Relaxed surfaces of PdMn3F8 (R-3)

Miller indices refer to the conventional cell with roughly a = 7.5 Å, c = 9.2 Å. A slab's termination, or an adsorbate's site, needn't be the most stable one. Unless it was free, the lattice is the bulk crystal's, which may come from another functional.

A (02-21) slab (32 F, 12 Mn and 4 Pd atoms, net moment 56 μB), relaxed in r2SCAN:
48
Lattice="7.4457 0 0 -3.7229 6.3864 0 0 0 25.5535" pbc="T T F"
F -0.962 5.781 7.196
F 0.011 1.186 7.306
F 3.138 2.538 7.341
F 1.957 5.328 7.989
Mn 1.922 1.039 8.082
Pd 0.095 4.303 8.081
F -1.758 3.266 8.166
Mn 5.719 1.097 8.282
Mn 3.745 4.159 8.334
F 3.885 0.758 9.226
F 1.183 2.861 9.153
F -2.953 5.889 9.189
F 6.322 1.49 10.228
F 3.707 3.434 10.289
F -0.705 4.606 10.534
F 1.842 5.3 11.089
Mn 3.748 0 11.205
F 1.94 1.09 11.24
Mn 1.722 3.197 11.199
Mn 5.578 3.161 11.339
Pd -3.664 6.324 11.265
F 4.459 1.676 12.255
F -0.013 2.759 12.353
F -2.537 4.843 12.452
F 2.537 3.528 13.102
F 0.013 5.612 13.2
F 6.709 0.308 13.299
Mn 1.868 5.209 14.214
F 1.783 0.894 14.313
Mn -0.025 1.984 14.349
Pd 3.664 2.046 14.288
Mn -1.722 5.173 14.354
F 5.604 3.071 14.464
F 0.705 3.764 15.02
F 4.847 0.494 15.326
F 3.739 4.936 15.264
F -0.162 1.226 16.328
F 2.953 2.481 16.365
F -1.183 5.51 16.401
Mn 3.701 4.211 17.219
Mn 5.449 0.887 17.271
F 1.758 5.105 17.387
Mn 1.801 0.945 17.471
Pd -0.095 4.067 17.473
F 5.489 3.042 17.565
F 3.711 0.798 18.247
F -3.138 5.832 18.213
F 0.962 2.589 18.358

A (0001) slab (32 F, 12 Mn and 4 Pd atoms, net moment 52 μB), relaxed in r2SCAN:
48
Lattice="7.4457 0 0 3.7229 6.4482 0 0 0 25.3701" pbc="T T F"
F 8.218 1.798 7.215
F 4.894 4.88 7.215
F 9.225 6.218 7.215
F 3.723 2.149 7.938
Pd 0 0 8.118
F 7.446 4.299 8.146
Mn 9.248 3.124 8.225
Mn 5.527 3.326 8.225
Mn 7.562 6.447 8.225
F 2.023 0.308 9.166
F 6.168 1.598 9.166
F 2.978 4.542 9.166
F 8.629 2.745 10.205
F 5.508 4.051 10.205
F 8.2 6.1 10.205
F 3.723 2.149 11.048
F 0 0 11.169
Mn 1.889 1.022 11.159
Mn 5.616 1.125 11.159
Mn 3.664 4.301 11.159
Pd 7.446 4.299 11.224
F 6.736 2.495 12.262
F 9.363 4.587 12.262
F 6.238 5.815 12.262
F 4.931 0.633 13.108
F 1.806 1.862 13.108
F 4.432 3.954 13.108
Pd 3.723 2.149 14.146
F 0 0 14.201
Mn 7.505 2.147 14.211
Mn 5.553 5.324 14.211
Mn 9.28 5.426 14.211
F 7.446 4.299 14.322
F 2.969 0.348 15.165
F 5.66 2.397 15.165
F 2.54 3.703 15.165
F 8.19 1.906 16.204
F 5.001 4.85 16.204
F 9.146 6.14 16.204
Mn 3.606 0.001 17.145
Mn 5.641 3.123 17.145
Mn 1.921 3.324 17.145
F 3.723 2.149 17.224
Pd 0 0 17.252
F 7.446 4.299 17.432
F 1.944 0.23 18.155
F 6.275 1.568 18.155
F 2.95 4.65 18.155

A (10-11) slab (16 F, 6 Mn and 2 Pd atoms, net moment 28 μB), relaxed in r2SCAN with the first 10 atoms held:
24
Lattice="5.246 0 0 -0.0378 5.2459 0 0 0 23.8783" pbc="T T F"
F 1.705 1.717 9.783
F 0.76 4.32 9.853
Mn 5.17 2.566 10.638
Mn 2.529 5.189 10.638
F 4.335 0.812 11.423
F 3.39 3.414 11.493
F 1.763 0.772 12.386
F 0.781 3.338 12.419
Mn 2.529 2.547 13.261
Pd 5.133 5.17 13.261
F 1.253 1.512 7.147
F 0.619 4.135 7.191
Pd 4.964 0.482 7.871
Mn 2.045 3.046 8.171
F 4.123 2.133 8.695
F 3.305 4.676 8.671
F 4.262 1.771 14.044
F 3.28 4.341 14.047
F 1.636 1.699 15.133
F 0.774 4.31 15.227
Mn 5.011 2.612 15.83
Mn 2.615 5.234 15.824
F 4.207 0.989 16.635
F 3.443 3.611 16.628

A (12-32) slab (40 F, 15 Mn and 5 Pd atoms, net moment 69 μB), relaxed in r2SCAN with the first 24 atoms held:
60
Lattice="7.3923 0 0 -0.0536 9.1081 0 0 0 25.3612" pbc="T T F"
Mn 1.768 3.01 10.777
Mn 5.464 3.01 10.777
F 6.116 0.996 11.15
F 0.563 8.101 11.428
F 1.79 4.961 11.541
F 3.631 2.937 11.789
Mn 3.589 6.043 11.849
Pd 7.285 6.043 11.849
F 3.601 0.04 11.909
F 5.388 7.124 12.157
F 6.615 3.984 12.269
F 1.115 1.981 12.548
Mn 1.714 9.075 12.921
Mn 5.41 9.075 12.921
F 2.366 7.061 13.294
F 4.259 5.058 13.573
F 5.486 1.918 13.685
F 7.273 9.001 13.933
Pd 3.589 2.999 13.993
Mn 7.285 2.999 13.993
F 7.243 6.105 14.053
F 1.692 4.081 14.301
F 2.919 0.94 14.414
F 4.758 8.045 14.692
F 2.172 2.679 6.929
F 0.847 5.149 7.083
Pd 0.284 3.265 7.404
F 3.786 5.719 7.655
Mn 3.749 3.546 7.756
F 5.777 4.054 7.783
F 7.121 1.415 7.898
F 1.134 8.026 8.415
Mn 1.797 6.161 8.6
Mn 5.494 6.078 8.74
F 5.59 8.115 9.06
F 4.352 2.148 9.173
F 2.406 4.185 9.188
Mn 0.014 0.167 9.539
Pd 3.724 0.033 9.591
F 7.311 5.93 9.636
F 1.851 1.113 9.998
F 7.314 3.066 10.019
F 3.135 7.01 10.03
F 4.818 4.968 10.387
Mn 5.369 6.062 15.101
Mn 1.658 5.963 15.205
F 6.112 4.077 15.443
F 0.209 1.84 15.765
F 1.448 7.949 15.88
F 3.523 6.407 16.053
Mn 3.371 8.767 16.072
F 3.737 3.066 16.302
Pd 7.031 8.864 16.316
F 6.367 6.966 16.628
F 5.221 0.619 16.793
F 1.368 4.692 16.805
Mn 5.646 2.673 16.9
Mn 1.634 2.769 17.12
F 2.429 0.946 17.33
F 7.163 2.741 18.13

A (12-32) slab (40 F, 15 Mn and 5 Pd atoms, net moment 69.8 μB), relaxed in r2SCAN with the first 24 atoms held:
60
Lattice="7.3923 0 0 -0.0536 9.1081 0 0 0 25.3612" pbc="T T F"
Mn 1.768 3.01 10.777
Mn 5.464 3.01 10.777
F 6.116 0.996 11.15
F 0.563 8.101 11.428
F 1.79 4.961 11.541
F 3.631 2.937 11.789
Mn 3.589 6.043 11.849
Pd 7.285 6.043 11.849
F 3.601 0.04 11.909
F 5.388 7.124 12.157
F 6.615 3.984 12.269
F 1.115 1.981 12.548
Mn 1.714 9.075 12.921
Mn 5.41 9.075 12.921
F 2.366 7.061 13.294
F 4.259 5.058 13.573
F 5.486 1.918 13.685
F 7.273 9.001 13.933
Pd 3.589 2.999 13.993
Mn 7.285 2.999 13.993
F 7.243 6.105 14.053
F 1.692 4.081 14.301
F 2.919 0.94 14.414
F 4.758 8.045 14.692
F 2.17 2.683 6.932
F 0.852 5.156 7.093
Pd 0.284 3.27 7.406
F 3.784 5.725 7.657
Mn 3.748 3.553 7.757
F 5.778 4.062 7.776
F 7.122 1.419 7.893
F 1.115 8.013 8.415
Mn 1.798 6.164 8.608
Mn 5.497 6.081 8.738
F 5.594 8.115 9.058
F 4.355 2.16 9.169
F 2.399 4.194 9.188
Mn 0.011 0.172 9.539
Pd 3.725 0.037 9.576
F 7.312 5.924 9.637
F 1.846 1.113 9.985
F 7.312 3.065 10.013
F 3.12 7.005 10.035
F 4.816 4.974 10.385
Mn 5.403 6.058 15.056
Mn 1.708 5.957 15.193
F 6.084 4.058 15.41
F 0.25 1.933 15.756
F 3.624 6.075 15.932
F 1.679 7.885 15.904
Mn 3.425 8.938 16.095
F 3.716 3.022 16.314
Pd 7.115 8.832 16.293
F 6.403 6.832 16.563
F 5.216 0.684 16.835
F 1.349 4.719 16.794
Mn 5.679 2.696 16.897
Mn 1.642 2.821 17.131
F 2.365 0.993 17.382
F 7.201 2.779 18.138
